Relaxed structures: Fm-3m Pt(100) on Ia-3 Lu2O3(100)

13 cells of Pt(100) on 1 of Lu2O3(100), with [05-1] along [001]; the film is strained by +2.1% and +2.1% in the plane and −3.5% along its normal. The learned potential PET-MAD placed the film on the substrate, for up to three pairs of terminations. DFT then relaxed up to 6 Å on each side of the interface, with the rest of the substrate held and the rest of the film rigid, and the same atoms of each slab alone.

The interface (Lu64O96Pt78), relaxed in r2SCAN+rVV10:
238
Lattice="10.2395 0 0 0 10.2395 0 0 0 48" pbc="T T F"
O 6.517 3.846 7.243
O 8.832 6.405 7.24
Lu 7.676 5.127 8.383
Lu 5.659 2.553 8.476
Lu 9.704 7.688 8.479
Lu 2.559 0.004 8.869
O 3.798 1.747 9.264
O 1.325 8.504 9.264
O 9.054 3.707 9.536
O 6.299 6.54 9.534
O 6.686 1.093 9.553
O 8.674 9.147 9.55
O 1.27 1.055 10.043
O 3.849 9.192 10.044
O 6.228 3.75 10.082
O 9.127 6.491 10.08
Lu 7.818 2.479 10.775
Lu 7.538 7.766 10.773
Lu 5.226 0.359 10.885
Lu 10.132 9.886 10.885
Lu 2.593 2.447 10.97
Lu 9.99 4.841 11.001
Lu 5.369 5.402 11.001
Lu 2.527 7.798 10.97
O 3.978 3.891 11.921
O 1.143 6.353 11.92
O 9.189 1.201 11.966
O 6.17 9.043 11.967
O 3.575 1.12 12.249
O 1.203 3.571 12.217
O 3.92 6.671 12.216
O 1.545 9.122 12.249
O 8.62 3.979 12.331
O 6.742 6.266 12.329
O 6.389 1.565 12.396
O 8.974 8.679 12.396
Lu 2.561 5.123 13.108
Lu 7.679 0.001 13.178
Lu 4.814 2.562 13.488
Lu 9.9 2.554 13.496
Lu 0.304 7.681 13.488
Lu 5.458 7.688 13.495
Lu 2.559 0 13.842
Lu 7.678 5.121 13.883
O 1.23 1.562 14.63
O 6.349 3.558 14.63
O 9.01 6.682 14.63
O 3.89 8.678 14.63
O 8.678 1.11 14.751
O 3.558 4.01 14.751
O 1.562 6.229 14.75
O 6.682 9.13 14.75
O 4.01 1.23 15.083
O 9.13 3.89 15.083
O 6.229 6.349 15.083
O 1.11 9.01 15.083
Lu 0 0.339 16.081
Lu 2.56 2.56 16.081
Lu 7.68 2.56 16.081
Lu 5.12 4.78 16.081
Lu 0 5.459 16.081
Lu 2.56 7.68 16.081
Lu 7.68 7.68 16.081
Lu 5.12 9.9 16.081
O 6.229 1.23 17.079
O 1.11 3.89 17.079
O 4.01 6.349 17.079
O 9.13 9.01 17.079
O 1.562 1.11 17.411
O 6.682 4.01 17.411
O 8.678 6.229 17.411
O 3.558 9.13 17.411
O 9.01 1.562 17.531
O 3.89 3.558 17.531
O 1.23 6.682 17.531
O 6.349 8.678 17.531
Lu 7.68 0 18.301
Lu 2.56 5.12 18.301
Lu 0.339 2.56 18.641
Lu 5.459 2.56 18.641
Lu 4.78 7.68 18.641
Lu 9.9 7.68 18.641
Lu 2.56 0 18.98
Lu 7.68 5.12 18.98
O 3.89 1.562 19.75
O 9.01 3.558 19.75
O 6.349 6.682 19.75
O 1.23 8.678 19.75
O 6.682 1.11 19.87
O 1.562 4.01 19.87
O 3.558 6.229 19.87
O 8.678 9.13 19.87
O 1.11 1.23 20.203
O 6.229 3.89 20.203
O 9.13 6.349 20.203
O 4.01 9.01 20.203
Lu 5.12 0.339 21.2
Lu 2.56 2.56 21.2
Lu 7.68 2.56 21.2
Lu 0 4.78 21.2
Lu 5.12 5.459 21.2
Lu 2.56 7.68 21.2
Lu 7.68 7.68 21.2
Lu 0 9.9 21.2
O 9.13 1.23 22.198
O 4.01 3.89 22.198
O 1.11 6.349 22.198
O 6.229 9.01 22.198
O 3.558 1.11 22.531
O 8.678 4.01 22.531
O 6.682 6.229 22.531
O 1.562 9.13 22.531
O 6.349 1.562 22.651
O 1.23 3.558 22.651
O 3.89 6.682 22.651
O 9.01 8.678 22.651
Lu 7.679 0 23.398
Lu 2.56 5.12 23.365
Lu 4.778 2.551 23.767
Lu 9.923 2.554 23.765
Lu 0.342 7.688 23.767
Lu 5.436 7.685 23.765
Lu 2.56 -0.001 24.098
Lu 7.68 5.119 24.162
O 1.243 1.557 24.86
O 3.512 3.999 24.921
O 1.608 6.239 24.922
O 3.877 8.681 24.862
O 8.69 1.103 24.969
O 6.328 3.58 25.044
O 9.033 6.657 25.044
O 6.669 9.136 24.969
O 4.039 1.221 25.287
O 9.111 3.877 25.335
O 6.248 6.361 25.334
O 1.082 9.016 25.287
Lu 4.91 4.832 26.222
Lu 0.21 5.405 26.224
Lu 7.731 2.393 26.274
Lu 7.629 7.845 26.273
Lu 0.043 0.314 26.359
Lu 2.633 2.469 26.402
Lu 2.487 7.769 26.405
Lu 5.077 9.923 26.362
O 6.422 1.076 27.226
O 8.939 9.161 27.225
O 1.119 3.809 27.317
O 4 6.426 27.315
O 1.541 1.106 27.627
O 3.909 3.671 27.617
O 1.212 6.565 27.62
O 3.583 9.127 27.631
O 9.037 1.652 27.806
O 6.325 8.584 27.807
Lu 2.561 5.117 28.439
Lu 7.681 10.238 28.496
Lu 0.511 2.368 28.835
Lu 4.616 7.863 28.836
O 1.745 3.832 29.977
O 3.414 6.371 29.979
Pt 5.385 1.487 31.249
Pt 3.107 2.991 31.218
Pt 0.421 4.785 31.203
Pt 4.738 5.416 31.202
Pt 2.05 7.208 31.221
Pt 1.391 0.759 31.282
Pt 9.244 2.314 31.302
Pt 6.968 3.871 31.254
Pt 8.427 6.328 31.254
Pt 6.151 7.885 31.299
Pt 10.011 8.712 31.25
Pt 3.763 9.442 31.285
Pt 7.698 10.219 31.301
Pt 1.02 2.768 33.111
Pt 4.949 3.51 33.111
Pt 8.872 4.332 33.149
Pt 2.579 5.099 33.053
Pt 6.524 5.867 33.149
Pt 0.207 6.689 33.112
Pt 4.137 7.431 33.111
Pt 9.682 0.384 33.166
Pt 3.374 1.169 33.161
Pt 7.276 1.951 33.172
Pt 8.118 8.248 33.172
Pt 1.78 9.031 33.162
Pt 5.713 9.814 33.165
Pt 1.407 0.778 35.036
Pt 5.324 1.557 35.042
Pt 9.276 2.348 35.018
Pt 2.968 3.156 35.016
Pt 6.905 3.92 35.037
Pt 0.615 4.707 35.006
Pt 4.541 5.491 35.006
Pt 8.49 6.278 35.038
Pt 2.187 7.042 35.016
Pt 6.119 7.851 35.018
Pt 10.071 8.641 35.043
Pt 3.748 9.421 35.035
Pt 7.697 10.219 35.022
Pt 9.667 0.373 36.899
Pt 3.365 1.161 36.899
Pt 7.304 1.948 36.899
Pt 1.002 2.736 36.899
Pt 4.941 3.524 36.899
Pt 8.879 4.311 36.899
Pt 2.578 5.099 36.899
Pt 6.516 5.887 36.899
Pt 0.215 6.675 36.899
Pt 4.153 7.462 36.899
Pt 8.091 8.25 36.899
Pt 1.79 9.037 36.899
Pt 5.728 9.825 36.899
Pt 1.398 0.767 38.792
Pt 5.337 1.555 38.792
Pt 9.275 2.343 38.792
Pt 2.974 3.131 38.792
Pt 6.912 3.918 38.792
Pt 0.611 4.706 38.792
Pt 4.549 5.493 38.792
Pt 8.487 6.281 38.792
Pt 2.186 7.069 38.792
Pt 6.124 7.856 38.792
Pt 10.062 8.644 38.792
Pt 3.761 9.432 38.792
Pt 7.699 10.219 38.792
Pt 9.669 0.375 40.639
Pt 3.368 1.163 40.639
Pt 7.306 1.951 40.639
Pt 1.005 2.738 40.639
Pt 4.943 3.526 40.639
Pt 8.882 4.314 40.639
Pt 2.58 5.101 40.639
Pt 6.519 5.889 40.639
Pt 0.217 6.677 40.639
Pt 4.156 7.464 40.639
Pt 8.094 8.252 40.639
Pt 1.793 9.04 40.639
Pt 5.731 9.827 40.639

The strained slab of Fm-3m Pt(100) alone (Pt78), relaxed in r2SCAN+rVV10:
78
Lattice="10.2395 0 0 0 10.2395 0 0 0 22.4" pbc="T T F"
Pt 1.398 0.76 6.547
Pt 5.337 1.548 6.547
Pt 9.275 2.334 6.547
Pt 2.973 3.124 6.547
Pt 6.912 3.909 6.547
Pt 0.611 4.698 6.547
Pt 4.548 5.486 6.547
Pt 8.488 6.273 6.547
Pt 2.186 7.061 6.547
Pt 6.124 7.849 6.547
Pt 10.064 8.636 6.547
Pt 3.762 9.424 6.547
Pt 7.7 10.212 6.547
Pt 9.669 0.365 8.39
Pt 3.367 1.154 8.389
Pt 7.305 1.941 8.39
Pt 1.004 2.728 8.389
Pt 4.942 3.517 8.389
Pt 8.88 4.303 8.389
Pt 2.579 5.092 8.39
Pt 6.518 5.879 8.388
Pt 0.217 6.667 8.39
Pt 4.155 7.455 8.39
Pt 8.093 8.242 8.389
Pt 1.792 9.03 8.39
Pt 5.73 9.818 8.389
Pt 1.397 0.759 10.265
Pt 5.335 1.546 10.265
Pt 9.273 2.334 10.265
Pt 2.972 3.122 10.265
Pt 6.91 3.909 10.265
Pt 0.609 4.697 10.265
Pt 4.548 5.485 10.265
Pt 8.485 6.272 10.265
Pt 2.185 7.06 10.265
Pt 6.123 7.848 10.265
Pt 10.061 8.635 10.265
Pt 3.76 9.423 10.265
Pt 7.698 10.21 10.265
Pt 9.667 0.365 12.146
Pt 3.366 1.153 12.146
Pt 7.304 1.94 12.146
Pt 1.003 2.728 12.146
Pt 4.941 3.515 12.146
Pt 8.879 4.303 12.146
Pt 2.578 5.091 12.146
Pt 6.516 5.878 12.146
Pt 0.215 6.666 12.146
Pt 4.153 7.454 12.146
Pt 8.092 8.241 12.146
Pt 1.79 9.029 12.146
Pt 5.729 9.817 12.146
Pt 1.399 0.759 14.039
Pt 5.337 1.547 14.039
Pt 9.275 2.334 14.039
Pt 2.974 3.122 14.039
Pt 6.912 3.91 14.039
Pt 0.611 4.697 14.039
Pt 4.549 5.485 14.039
Pt 8.488 6.273 14.039
Pt 2.186 7.06 14.039
Pt 6.125 7.848 14.039
Pt 10.063 8.636 14.039
Pt 3.761 9.423 14.039
Pt 7.7 10.211 14.039
Pt 9.67 0.367 15.886
Pt 3.368 1.155 15.886
Pt 7.307 1.942 15.886
Pt 1.005 2.73 15.886
Pt 4.944 3.518 15.886
Pt 8.882 4.305 15.886
Pt 2.581 5.093 15.886
Pt 6.519 5.881 15.886
Pt 0.218 6.668 15.886
Pt 4.156 7.456 15.886
Pt 8.094 8.243 15.886
Pt 1.793 9.031 15.886
Pt 5.731 9.819 15.886

The interface (Lu64O96Pt78), relaxed in r2SCAN+rVV10:
238
Lattice="10.2395 0 0 0 10.2395 0 0 0 48" pbc="T T F"
O 8.641 6.395 7.369
Lu 4.771 7.437 8.575
Lu 9.754 7.615 8.576
Lu 7.916 5.096 8.826
Lu 2.535 0.127 8.912
O 1.357 8.552 9.307
O 3.85 1.578 9.546
O 6.37 6.756 9.526
O 9.248 3.618 9.584
O 3.634 6.191 9.633
O 4.071 9.027 9.67
O 8.786 9.011 9.66
O 6.956 0.855 9.798
O 6.459 3.995 10.014
O 1.242 1.13 10.106
O 9.104 6.34 10.142
Lu 5.287 0.431 10.8
Lu 7.758 2.461 10.759
Lu 5.215 5.334 10.988
Lu 2.547 7.615 10.974
Lu 7.63 7.798 11.014
Lu 10.178 9.929 10.979
Lu 2.668 2.428 11.071
Lu 10.121 4.731 11.125
O 4.031 3.875 12.032
O 1.131 6.339 11.98
O 6.14 9.032 12.027
O 9.194 1.216 12.064
O 6.685 6.244 12.347
O 1.57 9.105 12.287
O 3.576 1.097 12.363
O 6.373 1.624 12.434
O 1.256 3.55 12.358
O 8.688 4.011 12.408
O 3.877 6.683 12.45
O 8.98 8.693 12.499
Lu 7.64 0.053 13.229
Lu 2.584 5.116 13.24
Lu 4.822 2.536 13.58
Lu 9.899 2.548 13.588
Lu 0.331 7.689 13.572
Lu 5.445 7.681 13.571
Lu 7.667 5.125 13.927
Lu 2.564 10.225 13.907
O 1.23 1.562 14.713
O 6.349 3.558 14.713
O 9.01 6.682 14.713
O 3.89 8.678 14.713
O 8.678 1.11 14.833
O 3.558 4.01 14.833
O 1.562 6.229 14.833
O 6.682 9.13 14.833
O 4.01 1.23 15.165
O 9.13 3.89 15.165
O 6.229 6.349 15.165
O 1.11 9.01 15.165
Lu 0 0.339 16.163
Lu 2.56 2.56 16.163
Lu 7.68 2.56 16.163
Lu 5.12 4.78 16.163
Lu 0 5.459 16.163
Lu 2.56 7.68 16.163
Lu 7.68 7.68 16.163
Lu 5.12 9.9 16.163
O 6.229 1.23 17.161
O 1.11 3.89 17.161
O 4.01 6.349 17.161
O 9.13 9.01 17.161
O 1.562 1.11 17.493
O 6.682 4.01 17.493
O 8.678 6.229 17.493
O 3.558 9.13 17.493
O 9.01 1.562 17.613
O 3.89 3.558 17.613
O 1.23 6.682 17.613
O 6.349 8.678 17.613
Lu 7.68 0 18.383
Lu 2.56 5.12 18.383
Lu 0.339 2.56 18.723
Lu 5.459 2.56 18.723
Lu 4.78 7.68 18.723
Lu 9.9 7.68 18.723
Lu 2.56 0 19.062
Lu 7.68 5.12 19.062
O 3.89 1.562 19.832
O 9.01 3.558 19.832
O 6.349 6.682 19.832
O 1.23 8.678 19.832
O 6.682 1.11 19.953
O 1.562 4.01 19.953
O 3.558 6.229 19.953
O 8.678 9.13 19.953
O 1.11 1.23 20.285
O 6.229 3.89 20.285
O 9.13 6.349 20.285
O 4.01 9.01 20.285
Lu 5.12 0.339 21.283
Lu 2.56 2.56 21.283
Lu 7.68 2.56 21.283
Lu 0 4.78 21.283
Lu 5.12 5.459 21.283
Lu 2.56 7.68 21.283
Lu 7.68 7.68 21.283
Lu 0 9.9 21.283
O 9.13 1.23 22.281
O 4.01 3.89 22.281
O 1.11 6.349 22.281
O 6.229 9.01 22.281
O 3.558 1.11 22.613
O 8.678 4.01 22.613
O 6.682 6.229 22.613
O 1.562 9.13 22.613
O 6.349 1.562 22.733
O 1.23 3.558 22.733
O 3.89 6.682 22.733
O 9.01 8.678 22.733
Lu 7.668 0.007 23.498
Lu 2.567 5.119 23.495
Lu 4.779 2.552 23.835
Lu 9.907 2.557 23.831
Lu 0.345 7.691 23.856
Lu 5.418 7.701 23.854
Lu 7.686 5.147 24.19
Lu 2.586 10.201 24.194
O 1.248 1.539 24.906
O 6.357 3.588 24.899
O 8.667 1.134 25.05
O 1.559 6.234 25.04
O 3.875 8.654 25.04
O 3.544 3.977 25.05
O 9.009 6.692 25.122
O 6.648 9.149 25.076
O 4.056 1.207 25.409
O 9.147 3.905 25.414
O 6.229 6.375 25.373
O 1.092 9.011 25.377
Lu 7.68 2.598 26.339
Lu 5.088 4.848 26.348
Lu 0.141 5.485 26.322
Lu 10.228 0.301 26.36
Lu 2.596 2.477 26.361
Lu 7.56 7.818 26.373
Lu 2.5 7.789 26.627
Lu 5.014 9.846 26.58
O 3.813 6.232 27.266
O 8.969 9.117 27.28
O 1.156 3.889 27.367
O 6.255 1.222 27.516
O 6.664 4.037 27.645
O 1.456 1.168 27.663
O 8.948 1.634 27.836
O 3.905 3.491 27.81
O 1.124 6.583 27.839
O 3.401 9.308 27.775
O 6.37 8.699 27.876
Lu 2.545 5.167 28.49
Lu 7.702 10.168 28.52
Lu 0.386 2.455 28.736
Lu 5.556 2.758 28.742
O 1.913 3.533 29.943
Pt 4.301 10.151 31.017
Pt 2.775 2.165 31.104
Pt 7.345 5.424 31.142
Pt 9.668 7.088 31.119
Pt 5.796 7.806 31.06
Pt 1.863 8.588 31.096
Pt 0.28 0.704 31.17
Pt 6.629 1.503 31.169
Pt 8.925 3.085 31.179
Pt 0.951 4.813 31.151
Pt 3.423 6.25 31.181
Pt 8.175 9.422 31.221
Pt 5.023 3.884 31.277
Pt 2.289 0.301 32.978
Pt 4.622 1.853 33.024
Pt 0.698 2.692 32.996
Pt 2.995 4.266 33.012
Pt 9.312 5.087 33.022
Pt 5.401 5.893 33.026
Pt 1.441 6.669 33.012
Pt 7.739 7.414 33.005
Pt 3.839 8.239 32.991
Pt 10.157 8.979 33.037
Pt 6.168 9.757 33.007
Pt 8.585 1.129 33.055
Pt 6.984 3.487 33.072
Pt 0.303 0.714 34.904
Pt 6.584 1.5 34.904
Pt 2.635 2.298 34.888
Pt 8.955 3.097 34.91
Pt 4.989 3.878 34.894
Pt 1.063 4.671 34.888
Pt 7.359 5.462 34.923
Pt 3.424 6.248 34.891
Pt 9.723 7.03 34.908
Pt 5.792 7.82 34.908
Pt 1.874 8.601 34.908
Pt 8.157 9.386 34.888
Pt 4.22 10.177 34.911
Pt 2.249 0.333 36.776
Pt 8.55 1.12 36.776
Pt 4.612 1.908 36.776
Pt 0.674 2.696 36.776
Pt 6.975 3.483 36.776
Pt 3.037 4.271 36.776
Pt 9.338 5.059 36.776
Pt 5.4 5.846 36.776
Pt 1.461 6.634 36.776
Pt 7.763 7.422 36.776
Pt 3.824 8.209 36.776
Pt 10.126 8.997 36.776
Pt 6.187 9.784 36.776
Pt 0.282 0.726 38.669
Pt 6.583 1.514 38.669
Pt 2.645 2.301 38.669
Pt 8.946 3.089 38.669
Pt 5.008 3.877 38.669
Pt 1.07 4.664 38.669
Pt 7.371 5.452 38.669
Pt 3.433 6.239 38.669
Pt 9.734 7.027 38.669
Pt 5.795 7.815 38.669
Pt 1.857 8.602 38.669
Pt 8.158 9.39 38.669
Pt 4.22 10.178 38.669
Pt 2.252 0.331 40.516
Pt 8.553 1.118 40.516
Pt 4.615 1.906 40.516
Pt 0.676 2.693 40.516
Pt 6.978 3.481 40.516
Pt 3.039 4.269 40.516
Pt 9.341 5.056 40.516
Pt 5.402 5.844 40.516
Pt 1.464 6.632 40.516
Pt 7.765 7.419 40.516
Pt 3.827 8.207 40.516
Pt 10.128 8.995 40.516
Pt 6.19 9.782 40.516
